Relaxed structures: Pbcn MgTe2O5(001) on I-42d CuGaS2(110)

1 cell of MgTe2O5(001) on 2 of CuGaS2(110), with [100] along [1-10]; the film is strained by +4.0% and −1.2% in the plane and −1.6% along its normal. The learned potential PET-MAD placed the film on the substrate, for up to three pairs of terminations. DFT then relaxed up to 6 Å on each side of the interface, with the rest of the substrate held and the rest of the film rigid, and the same atoms of each slab alone.

The interface (24 Cu, 24 Ga, 14 Mg, 70 O, 48 S and 28 Te atoms), relaxed in r2SCAN+rVV10:
208
Lattice="4.3727 6.0972 0 -8.5019 6.0972 0 0 0 56" pbc="T T F"
S -3.189 2.337 6.576
S -5.254 8.434 6.576
S -7.486 5.406 6.901
S -1.048 5.406 6.901
Cu -1.369 3.237 7.43
Ga -5.573 6.471 7.421
Ga 0.864 6.471 7.421
Cu -3.434 9.334 7.43
Cu -6.149 8.968 8.598
Cu 0.289 8.968 8.598
S 0.088 2.283 8.809
S -4.242 5.25 8.776
S 2.195 5.25 8.776
Ga -2.126 6.092 8.773
Ga 4.312 6.092 8.773
S -1.976 8.38 8.809
S -3.174 2.287 10.642
Cu -5.294 6.093 10.638
Cu 1.143 6.093 10.638
S -5.239 8.384 10.642
Ga -1.013 3.061 10.652
S -7.455 5.346 10.66
S -1.018 5.346 10.66
Ga -3.078 9.158 10.652
Cu 0 0 12.528
S 0.029 2.285 12.53
Ga -4.251 3.049 12.528
Ga 2.186 3.049 12.528
S -4.22 5.337 12.527
S 2.218 5.337 12.527
Cu -2.065 6.097 12.528
S -2.035 8.382 12.53
S -3.187 2.288 14.406
Cu -1.032 3.049 14.404
S -1.003 5.334 14.402
Ga -5.283 6.097 14.404
Ga 1.154 6.097 14.404
S -5.252 8.385 14.406
Cu -3.097 9.146 14.404
S -3.067 11.431 14.402
Ga 0 0 16.28
S 0.031 2.288 16.278
Cu -4.251 3.049 16.28
Cu 2.186 3.049 16.28
S -4.221 5.334 16.282
S 2.216 5.334 16.282
Ga -2.065 6.097 16.28
S -2.033 8.385 16.278
Ga -1.032 3.049 18.156
S -7.438 5.337 18.157
S -1.001 5.337 18.157
Cu -5.283 6.097 18.156
Cu 1.154 6.097 18.156
S -5.254 8.382 18.154
S 1.183 8.382 18.154
Ga -3.097 9.146 18.156
Cu 0 0 20.031
S 0.029 2.285 20.033
Ga -4.251 3.049 20.031
Ga 2.186 3.049 20.031
S -4.22 5.337 20.03
S 2.218 5.337 20.03
Cu -2.065 6.097 20.031
S -2.035 8.382 20.033
S -3.187 2.288 21.909
Cu -1.032 3.049 21.907
S -1.003 5.334 21.905
Ga -5.283 6.097 21.907
Ga 1.154 6.097 21.907
S -5.252 8.385 21.909
Cu -3.097 9.146 21.907
S -3.067 11.431 21.905
S -1.994 8.391 23.725
Ga -0.004 0.025 23.765
S -0.002 2.306 23.823
Cu -4.222 3.094 23.805
S 2.224 5.304 23.753
S -4.237 5.379 23.833
Ga -2.08 6.102 23.754
Cu -6.329 9.106 23.816
Cu 1.087 6.153 25.532
Ga -3.159 9.137 25.526
S -7.353 5.339 25.591
S -1.033 5.344 25.646
S -3.188 2.326 25.705
S -5.289 8.35 25.728
Ga -0.991 3.05 25.777
Cu -5.136 5.998 25.924
Cu -0.092 0.372 27.097
Cu -2.657 6.033 27.067
S 2.245 5.642 27.397
S -2.254 8.25 27.382
Ga 2.301 3.417 27.494
Ga -0.089 9.024 27.518
S 0.18 2.506 27.712
S -4.444 5.105 27.953
Te -0.134 6.124 29.093
O 0.173 8.049 29.222
Te -3.55 10.489 29.165
O -5.25 9.485 29.256
O 1.127 5.478 30.313
O -2.449 9.457 30.282
O -1.537 5.829 30.388
O -3.714 11.847 30.473
Mg 1.656 3.466 30.718
Mg -4.727 3.581 30.66
O -0.299 3.132 30.965
O -5.021 5.511 31.095
O -2.981 3.563 31.625
O -6.318 7.914 31.685
Te -1.31 4.353 31.891
Te 2.569 6.321 31.945
Te -6.477 6.089 32.036
Te -2.744 7.89 31.974
O 2.451 4.481 32.287
O -1.03 8.584 32.269
O 1.191 6.853 33.108
O -3.697 9.069 33.076
O -0.412 0.515 33.356
Mg -3.695 2.755 33.435
O -2.582 6.515 33.441
Mg -5.75 8.893 33.452
O -1.639 3.091 33.849
O -5.409 6.814 33.853
O 1.027 2.615 34.571
O -4.122 4.427 34.572
Te -0.649 1.841 34.833
Te -0.105 6.071 34.89
Te -3.923 6.251 34.885
Te -3.375 10.481 34.942
O 0.034 7.912 35.193
O -5.057 9.748 35.212
O 1.305 5.425 35.946
O -2.387 9.21 35.914
O -1.501 5.792 36.309
Mg -4.7 3.441 36.35
Mg 1.738 3.444 36.351
O -7.93 5.803 36.38
O -0.319 3.114 36.791
O -5.13 5.424 36.757
O -2.993 3.642 37.488
O -6.394 7.916 37.506
Te -1.316 4.386 37.753
Te -6.542 6.075 37.805
Te 2.514 6.253 37.815
Te -2.715 7.939 37.87
O 2.372 4.412 38.116
O -1.035 8.677 38.134
O -3.711 9.209 38.837
O 1.105 6.898 38.872
O -0.466 0.43 39.237
Mg -3.701 2.786 39.275
O -2.531 6.521 39.304
Mg -5.766 8.883 39.273
O -1.643 3.115 39.715
O -5.333 6.894 39.673
O 1.032 2.58 40.413
O -4.066 4.41 40.433
Te -0.649 1.841 40.677
Te -0.105 6.071 40.734
Te -3.923 6.251 40.729
Te -3.375 10.481 40.786
O 0.034 7.912 41.037
O -5.057 9.748 41.056
O 1.305 5.425 41.789
O -2.387 9.21 41.758
Mg -4.7 3.441 42.194
Mg 1.738 3.444 42.195
O -7.93 5.803 42.224
O -1.501 5.792 42.153
O -0.319 3.114 42.635
O -5.13 5.424 42.601
O -2.993 3.642 43.332
O -6.394 7.916 43.35
Te -1.316 4.386 43.597
Te -6.542 6.075 43.649
Te 2.514 6.253 43.659
Te -2.715 7.939 43.714
O 2.372 4.412 43.959
O -1.035 8.677 43.978
O 1.062 6.801 44.725
O -3.688 9.181 44.736
O -0.488 0.448 45.095
Mg -3.706 2.759 45.105
Mg -5.758 8.873 45.105
O -2.508 6.577 45.184
O -1.693 3.008 45.502
O -5.298 6.893 45.481
O 0.984 2.61 46.199
O -4.136 4.469 46.21
Te -0.684 1.823 46.547
Te -3.905 6.294 46.59
Te -0.021 6.065 46.664
Te -3.362 10.41 46.698
O 0.139 7.912 46.896
O -5.058 9.658 46.907
O 1.411 5.502 47.695
O -2.367 9.198 47.678
Mg -4.771 3.476 47.873
Mg 1.698 3.516 47.878
O -1.489 5.902 48.173
O -3.698 11.794 48.249
O -0.37 3.322 48.37
O -5.272 5.481 48.393
O -3.163 3.635 49.042
O -6.434 8.038 49.042
Te -1.53 4.402 49.376
Te -6.644 6.252 49.413

The strained slab of Pbcn MgTe2O5(001) alone (14 Mg, 70 O and 28 Te atoms), relaxed in r2SCAN+rVV10:
112
Lattice="4.3727 6.0972 0 -8.5019 6.0972 0 0 0 33.6" pbc="T T F"
Te -0.22 6.269 6.655
Te -3.604 10.522 6.692
O 0.047 8.013 7.114
O -5.179 9.706 7.107
O 1.167 5.449 7.581
O -2.394 9.445 7.608
O -1.622 5.711 7.835
O -7.925 5.902 7.91
Mg -4.755 3.538 8.195
Mg 1.654 3.496 8.196
O -0.321 3.125 8.413
O -5.043 5.526 8.407
O -3.004 3.596 9.173
O -6.329 7.924 9.184
Te -1.312 4.337 9.377
Te -6.476 6.084 9.418
Te 2.52 6.316 9.48
Te -2.764 7.935 9.52
O 2.275 4.503 9.864
O -1.113 8.732 9.876
O -3.775 9.121 10.546
O 1.122 6.917 10.568
O -0.465 0.514 10.868
Mg -3.717 2.8 10.966
O -2.589 6.561 10.954
Mg -5.792 8.879 10.965
O -1.643 3.106 11.364
O -5.396 6.828 11.369
O 1.011 2.613 12.101
O -4.121 4.443 12.105
Te -0.668 1.858 12.357
Te -0.124 6.089 12.415
Te -3.942 6.269 12.409
Te -3.394 10.499 12.466
O 0.015 7.93 12.718
O -5.076 9.765 12.736
O -2.406 9.228 13.439
O 1.286 5.442 13.47
O -1.52 5.81 13.833
Mg -4.719 3.458 13.875
Mg 1.719 3.461 13.875
O -7.949 5.82 13.904
O -0.338 3.131 14.315
O -5.149 5.442 14.281
O -3.013 3.66 15.013
O -6.414 7.933 15.031
Te -1.335 4.404 15.277
Te -6.562 6.092 15.329
Te 2.495 6.27 15.339
Te -2.734 7.957 15.394
O 2.353 4.429 15.64
O -1.054 8.694 15.659
O 1.086 6.916 16.396
O -3.73 9.227 16.361
O -0.485 0.447 16.762
Mg -3.72 2.803 16.799
O -2.55 6.539 16.828
Mg -5.786 8.901 16.798
O -1.663 3.133 17.239
O -5.352 6.912 17.198
O 1.013 2.597 17.938
O -4.086 4.428 17.957
Te -0.668 1.858 18.201
Te -0.124 6.089 18.259
Te -3.942 6.269 18.253
Te -3.394 10.499 18.31
O 0.015 7.93 18.562
O -5.076 9.765 18.58
O 1.286 5.442 19.314
O -2.406 9.228 19.283
Mg -4.719 3.458 19.719
Mg 1.719 3.461 19.719
O -7.949 5.82 19.748
O -1.52 5.81 19.677
O -5.149 5.442 20.125
O -0.338 3.131 20.159
O -3.013 3.66 20.857
O -6.414 7.933 20.875
Te -1.335 4.404 21.121
Te -6.562 6.092 21.173
Te 2.495 6.27 21.183
Te -2.734 7.957 21.238
O 2.353 4.429 21.484
O -1.054 8.694 21.503
O 1.043 6.819 22.249
O -3.707 9.198 22.26
O -0.507 0.465 22.62
Mg -3.725 2.776 22.629
Mg -5.777 8.891 22.63
O -2.527 6.595 22.709
O -1.713 3.025 23.026
O -5.317 6.911 23.005
O 0.965 2.627 23.724
O -4.155 4.486 23.734
Te -0.703 1.841 24.071
Te -3.924 6.311 24.114
Te -0.04 6.082 24.189
Te -3.381 10.428 24.223
O 0.12 7.93 24.42
O -5.077 9.676 24.432
O 1.392 5.519 25.22
O -2.386 9.215 25.203
Mg -4.79 3.493 25.397
Mg 1.678 3.534 25.403
O -1.508 5.92 25.698
O -3.717 11.812 25.774
O -0.389 3.34 25.894
O -5.292 5.499 25.917
O -3.182 3.653 26.566
O -6.454 8.055 26.566
Te -1.549 4.419 26.901
Te -6.663 6.269 26.938
